Relaxed structures from a DFT study of B on Si's site next to Si on N's site in Si3N4 (P63/m)

They can include metastable forms and reference structures, such as a clean host or a free molecule. Learned potentials proposed many of the starting structures, and made any amorphous part.

A periodic cell (BN95Si72, charge +1, net moment 1 μB), relaxed in r2SCAN:
168
Lattice="0 -13.173 0 11.4081 -6.5865 0 -3.8027 6.5865 11.6245" pbc="T T T"
N 8.626 -15.349 0.718
Si 5.388 -14.702 0.724
Si 10.039 -14.352 0.694
N 5.181 -12.982 0.717
N 1.375 -11.211 0.719
N 8.996 -11.211 0.735
Si -0.202 -10.502 0.705
N 0.008 -8.794 0.659
N 4.813 -8.774 0.72
Si 1.585 -8.102 0.692
N 1.412 -6.379 0.714
N 9.001 -6.362 0.739
N 5.188 -4.562 0.709
Si 3.587 -3.904 0.72
N 1.014 -2.18 0.742
N 3.793 -2.192 0.731
Si 2.413 -1.154 0.731
Si 7.406 -10.512 0.763
Si 9.209 -8.074 0.838
Si 6.204 -7.736 0.754
N 7.603 -8.779 0.909
N 10.061 -13.423 2.144
N 2.398 -8.566 2.149
N 10.398 -17.559 2.164
Si 7.827 -15.833 2.18
N 6.237 -15.14 2.179
N 2.388 -13.379 2.183
Si 5.143 -12.056 2.175
Si 2.198 -11.662 2.176
Si 9.865 -11.715 2.152
N 6.597 -11.108 2.18
N 3.791 -10.986 2.177
Si 3.971 -9.274 2.153
N 6.081 -6.722 2.16
Si 1.392 -5.431 2.171
Si 9.007 -5.415 2.182
Si 6.008 -4.992 2.168
N 0.008 -4.385 2.177
N 2.796 -4.421 2.175
N 7.621 -4.381 2.198
Si 0.216 -2.664 2.207
N 10.093 -8.416 2.316
N 8.625 -15.323 3.637
Si 5.397 -14.715 3.638
Si 10.046 -14.335 3.626
N 5.16 -12.999 3.631
N 9.028 -11.438 3.62
N 1.368 -11.212 3.63
Si 7.436 -10.847 3.65
Si -0.203 -10.493 3.624
N 0.01 -8.787 3.621
N 4.707 -8.73 3.62
Si 1.591 -8.105 3.62
B 9.651 -7.8 3.636
Si 5.96 -7.557 3.646
N 1.422 -6.38 3.628
N 9.146 -6.376 3.635
N 5.188 -4.533 3.625
Si 3.578 -3.897 3.631
N 1.087 -2.217 3.63
N 3.807 -2.194 3.641
Si 2.442 -1.151 3.634
Si 7.764 -8.726 4.162
N -1.249 -1.795 4.984
Si 5.113 -12.092 5.103
Si 2.19 -11.663 5.086
N 6.588 -11.206 5.11
N 3.786 -10.993 5.087
Si 3.968 -9.283 5.084
N 2.404 -8.564 5.091
N -1.353 -6.833 5.108
N 5.965 -6.663 5.122
Si 1.4 -5.437 5.086
Si 9.005 -5.397 5.072
Si -1.535 -5.128 5.089
Si 5.987 -4.948 5.102
N 0.015 -4.388 5.083
N 2.799 -4.419 5.094
N 7.614 -4.374 5.074
Si 0.259 -2.678 5.063
Si 7.826 -2.651 5.094
N 6.231 -1.967 5.106
N 2.388 -0.208 5.09
N -1.011 2.204 5.088
N 7.623 -8.758 6.11
Si 9.296 -8.024 6.45
N 1.372 -11.213 6.544
N 9.008 -11.196 6.518
Si 7.402 -10.583 6.487
Si -0.203 -10.497 6.547
N 4.827 -8.796 6.525
Si 1.587 -8.103 6.546
Si 6.136 -7.682 6.489
N 1.416 -6.378 6.544
N 8.995 -6.346 6.526
N 1.032 -2.188 6.535
Si 2.42 -1.147 6.548
N 8.62 -15.341 6.557
N 5.152 -13.002 6.571
N 0.008 -8.79 6.564
Si -1.37 -7.761 6.561
N 5.188 -4.519 6.572
Si 3.576 -3.896 6.558
N 3.787 -2.192 6.556
Si 5.383 -1.543 6.572
N -1.388 -1.965 7.924
Si 5.175 -12.026 7.995
N 3.802 -10.981 7.994
N 6.594 -10.984 7.955
Si 4.007 -9.269 7.994
N 2.433 -8.553 7.993
N -1.41 -6.794 8.001
N 6.198 -6.792 7.958
Si 1.385 -5.431 7.998
Si -1.583 -5.073 7.993
Si 6.014 -5.043 7.994
N 0 -4.392 7.988
N 2.78 -4.405 8.01
N 7.604 -4.381 7.996
Si 0.214 -2.681 7.974
Si 7.808 -2.663 8.013
N 6.222 -1.969 8.032
N 2.387 -0.207 8.004
Si -2.424 1.177 7.994
Si 2.208 1.515 7.997
N -1.017 2.178 7.994
N 7.605 -8.781 9.326
Si 7.401 -10.501 9.422
N -0.001 -8.78 9.45
N 4.823 -8.765 9.436
Si 1.591 -8.102 9.447
Si 6.218 -7.743 9.418
N 1.415 -6.376 9.45
N -2.425 -4.613 9.435
N 1.005 -2.17 9.431
Si -2.211 -1.51 9.4
N -2.397 0.209 9.43
N 1.376 1.968 9.446
Si -0.207 2.677 9.447
Si -1.388 -7.744 9.457
N 5.173 -4.626 9.451
Si 3.591 -3.912 9.466
N 3.798 -2.194 9.497
Si 5.393 -1.516 9.497
Si 2.414 -1.155 9.457
N 5.224 0.211 9.456
N -2.799 4.419 9.467
Si 5.185 -12.01 10.902
N 3.804 -10.975 10.897
N 6.591 -10.992 10.876
Si 4.01 -9.259 10.894
N 2.429 -8.552 10.896
N -1.416 -6.792 10.903
N 6.206 -6.801 10.873
Si 1.382 -5.43 10.904
Si -1.59 -5.071 10.894
Si 6.018 -5.074 10.895
N -0.001 -4.39 10.891
N 2.788 -4.4 10.927
N 7.603 -4.391 10.895
Si 0.203 -2.676 10.882
Si 7.801 -2.671 10.924
N -1.383 -1.969 10.858
N 2.394 -0.211 10.917
Si -2.421 1.159 10.89
Si 2.213 1.523 10.899
N -1.019 2.174 10.894
N 6.208 -1.969 10.974
